Relaxed structures from a DFT study of the reaction GeH2(g) → GeH2* (addition to dangling bonds; the Ge atom bridges the two sites) at two bonded surface atoms (bare Si and bare Si) on otherwise H-covered Si(110)

They can include metastable forms and reference structures, such as a clean host or a free molecule. Learned potentials proposed many of the starting structures, and made any amorphous part.

A slab (GeH24Si60), relaxed in r2SCAN+rVV10 with the first 24 atoms held:
85
Lattice="11.5311 0 0 0 10.8716 0 0 0 25" pbc="T T F"
H 0 0.499 6
H 3.844 0.499 6
H 7.687 0.499 6
H 1.922 3.578 6
H 5.766 3.578 6
H 9.609 3.578 6
H 0 5.934 6
H 3.844 5.934 6
H 7.687 5.934 6
H 1.922 9.014 6
H 5.766 9.014 6
H 9.609 9.014 6
Si 0 1.359 7.217
Si 3.844 1.359 7.217
Si 7.687 1.359 7.217
Si 1.922 2.718 7.217
Si 5.766 2.718 7.217
Si 9.609 2.718 7.217
Si 0 6.795 7.217
Si 3.844 6.795 7.217
Si 7.687 6.795 7.217
Si 1.922 8.154 7.217
Si 5.766 8.154 7.217
Si 9.609 8.154 7.217
Si 3.844 0.001 9.134
Si 7.685 0 9.127
Si 11.53 -0.001 9.129
Si 1.924 4.076 9.129
Si 5.765 4.076 9.134
Si 9.609 4.08 9.128
Si 0.004 5.434 9.128
Si 3.844 5.434 9.13
Si 7.685 5.434 9.129
Si 1.922 9.514 9.13
Si 5.765 9.513 9.13
Si 9.607 9.512 9.13
Si 7.688 1.363 11.042
Si 11.528 1.364 11.043
Si 1.921 2.721 11.049
Si 9.607 2.722 11.046
Si 0.004 6.791 11.047
Si 5.761 8.149 11.046
Si 9.611 8.138 11.039
Si 1.926 8.156 11.05
Si 3.847 1.368 11.051
Si 5.767 2.727 11.063
Si 3.842 6.79 11.051
Si 7.682 6.788 11.051
Si 7.707 10.85 12.939
Si 3.861 0.006 12.968
Si 1.914 4.08 12.969
Si 5.744 4.083 12.995
Si 9.602 4.073 12.972
Si 3.83 5.448 12.985
Si 7.678 5.432 12.978
Si 11.523 5.436 12.97
Si 1.925 9.527 12.966
Si 5.777 9.511 12.961
Si 9.619 9.492 12.953
Si 11.527 10.868 12.954
Si 7.686 1.328 14.841
Si 3.842 1.38 14.892
Si 11.525 1.354 14.866
Si 1.904 2.71 14.875
Si 5.827 2.733 14.924
Si 9.598 2.686 14.869
Si 0 6.807 14.878
Si 3.832 6.838 14.882
Si 7.681 6.805 14.883
Si 9.607 8.143 14.877
Si 1.909 8.17 14.876
Si 5.766 8.159 14.878
H 0 0.479 16.078
H 3.783 0.459 16.074
H 7.683 0.466 16.063
H 9.581 3.549 16.091
H 1.85 3.587 16.08
H 0.012 5.936 16.093
H 7.675 5.932 16.098
H 3.821 5.985 16.106
H 1.898 9.043 16.089
H 5.773 9.041 16.085
H 9.607 9.028 16.082
H 4.13 4.04 16.92
Ge 5.203 2.918 17.208
